Relaxed structures from a DFT study of these cases:
- Sn in place of one Rh atom in the top plane of the Rh(111) surface
- Sn in place of one Rh atom 2.2 Å below the Rh(111) surface
- Sn in place of one Rh atom 4.3 Å below the Rh(111) surface

They can include metastable forms, forms that only their symmetry keeps from distorting, and reference structures, such as a clean host or a free molecule. Many lattices were held, and may come from another functional. Learned potentials proposed many of the starting structures, and made any amorphous part.

A slab (53 Rh and 1 Sn atoms), relaxed in rev-vdW-DF2 with the first 18 atoms held:
54
Lattice="8.0755 0 0 -4.0377 6.9936 0 0 0 24.5" pbc="T T F"
Rh 1.346 0.777 5.5
Rh 4.038 0.777 5.5
Rh 6.73 0.777 5.5
Rh 0 3.108 5.5
Rh 2.692 3.108 5.5
Rh 5.384 3.108 5.5
Rh -1.346 5.439 5.5
Rh 1.346 5.439 5.5
Rh 4.038 5.439 5.5
Rh 0 0 7.698
Rh 2.692 0 7.698
Rh 5.384 0 7.698
Rh -1.346 2.331 7.698
Rh 1.346 2.331 7.698
Rh 4.038 2.331 7.698
Rh -2.692 4.662 7.698
Rh 0 4.662 7.698
Rh 2.692 4.662 7.698
Rh 0.004 1.555 9.873
Rh 2.688 1.555 9.873
Rh 5.384 1.554 9.887
Rh -1.343 3.888 9.873
Rh 1.346 3.885 9.87
Rh 4.035 3.888 9.873
Rh -2.692 6.217 9.881
Rh -0.001 6.213 9.873
Rh 2.693 6.213 9.873
Rh 1.346 0.779 12.091
Rh 4.039 0.778 12.069
Rh 6.728 0.778 12.069
Rh -0.004 3.106 12.086
Rh 2.695 3.106 12.085
Rh 5.384 3.107 12.069
Rh -1.344 5.438 12.091
Rh 1.346 5.444 12.086
Rh 4.036 5.438 12.091
Rh 5.384 0.011 14.259
Rh 1.346 2.33 14.271
Rh 4.047 2.326 14.259
Rh 6.72 2.326 14.259
Rh -2.692 4.677 14.274
Rh -0.001 4.663 14.271
Rh 2.693 4.663 14.271
Rh -4.025 6.987 14.274
Rh -1.358 6.987 14.274
Rh -0.009 1.588 16.429
Rh 2.701 1.588 16.429
Rh 5.384 1.554 16.413
Rh -1.321 3.861 16.429
Rh 1.346 3.885 16.448
Rh 4.013 3.861 16.429
Rh 0.034 6.208 16.429
Rh 2.658 6.208 16.429
Sn -2.692 6.217 16.837

A slab (53 Rh and 1 Sn atoms), relaxed in rev-vdW-DF2 with the first 18 atoms held:
54
Lattice="8.0755 0 0 -4.0377 6.9936 0 0 0 24.5" pbc="T T F"
Rh 1.346 0.777 5.5
Rh 4.038 0.777 5.5
Rh 6.73 0.777 5.5
Rh 0 3.108 5.5
Rh 2.692 3.108 5.5
Rh 5.384 3.108 5.5
Rh -1.346 5.439 5.5
Rh 1.346 5.439 5.5
Rh 4.038 5.439 5.5
Rh 0 0 7.698
Rh 2.692 0 7.698
Rh 5.384 0 7.698
Rh -1.346 2.331 7.698
Rh 1.346 2.331 7.698
Rh 4.038 2.331 7.698
Rh -2.692 4.662 7.698
Rh 0 4.662 7.698
Rh 2.692 4.662 7.698
Rh 0 1.555 9.879
Rh 2.691 1.554 9.876
Rh 5.384 1.554 9.876
Rh -1.341 3.888 9.867
Rh 1.341 3.888 9.867
Rh 4.038 3.886 9.876
Rh -2.692 6.217 9.879
Rh 0 6.211 9.867
Rh 2.692 6.217 9.879
Rh 1.35 0.78 12.096
Rh 4.038 0.755 12.059
Rh 6.725 0.78 12.096
Rh 0 3.109 12.093
Rh 2.673 3.119 12.059
Rh 5.403 3.119 12.059
Rh -1.346 5.439 12.093
Rh 1.346 5.439 12.093
Rh 4.038 5.435 12.096
Rh 0 0 14.281
Rh -1.328 2.329 14.291
Rh 1.328 2.329 14.291
Sn 4.038 2.331 14.33
Rh -2.684 4.678 14.291
Rh 0 4.662 14.279
Rh 2.684 4.678 14.291
Rh -1.357 6.979 14.291
Rh 1.356 6.978 14.291
Rh 0 1.555 16.445
Rh -1.353 3.881 16.44
Rh 1.353 3.881 16.44
Rh -2.691 6.216 16.445
Rh 0 6.224 16.44
Rh 2.691 6.216 16.445
Rh 2.664 1.538 16.522
Rh 5.411 1.538 16.521
Rh 4.038 3.917 16.521

A slab (53 Rh and 1 Sn atoms), relaxed in rev-vdW-DF2 with the first 18 atoms held:
54
Lattice="8.0755 0 0 -4.0377 6.9936 0 0 0 24.5" pbc="T T F"
Rh 1.346 0.777 5.5
Rh 4.038 0.777 5.5
Rh 6.73 0.777 5.5
Rh 0 3.108 5.5
Rh 2.692 3.108 5.5
Rh 5.384 3.108 5.5
Rh -1.346 5.439 5.5
Rh 1.346 5.439 5.5
Rh 4.038 5.439 5.5
Rh 0 0 7.698
Rh 2.692 0 7.698
Rh 5.384 0 7.698
Rh -1.346 2.331 7.698
Rh 1.346 2.331 7.698
Rh 4.038 2.331 7.698
Rh -2.692 4.662 7.698
Rh 0 4.662 7.698
Rh 2.692 4.662 7.698
Rh -1.346 3.864 9.85
Rh -2.711 6.227 9.85
Rh 0.019 6.227 9.85
Rh -0.003 1.553 9.888
Rh 2.692 1.554 9.89
Rh 5.386 1.553 9.888
Rh 1.346 3.885 9.89
Rh 4.038 3.885 9.89
Rh 2.692 6.219 9.888
Rh 1.334 0.801 12.112
Rh 4.049 0.801 12.112
Rh 6.729 0.777 12.115
Rh 0.014 3.087 12.112
Rh 2.692 3.108 12.112
Rh 5.369 3.087 12.112
Sn -1.346 5.439 12.111
Rh 1.372 5.437 12.112
Rh 4.011 5.438 12.112
Rh -1.346 2.333 14.298
Rh 1.351 2.334 14.31
Rh 4.032 2.334 14.31
Rh 2.691 4.655 14.31
Rh -4.037 6.992 14.298
Rh 1.344 6.992 14.298
Rh 2.691 0.013 14.375
Rh 0.011 4.655 14.375
Rh 5.372 4.655 14.375
Rh 0 1.554 16.458
Rh 2.692 1.582 16.506
Rh 5.384 1.554 16.458
Rh -1.346 3.876 16.493
Rh 1.37 3.871 16.506
Rh 4.013 3.871 16.506
Rh -2.7 6.221 16.493
Rh 0.008 6.221 16.493
Rh 2.692 6.217 16.458
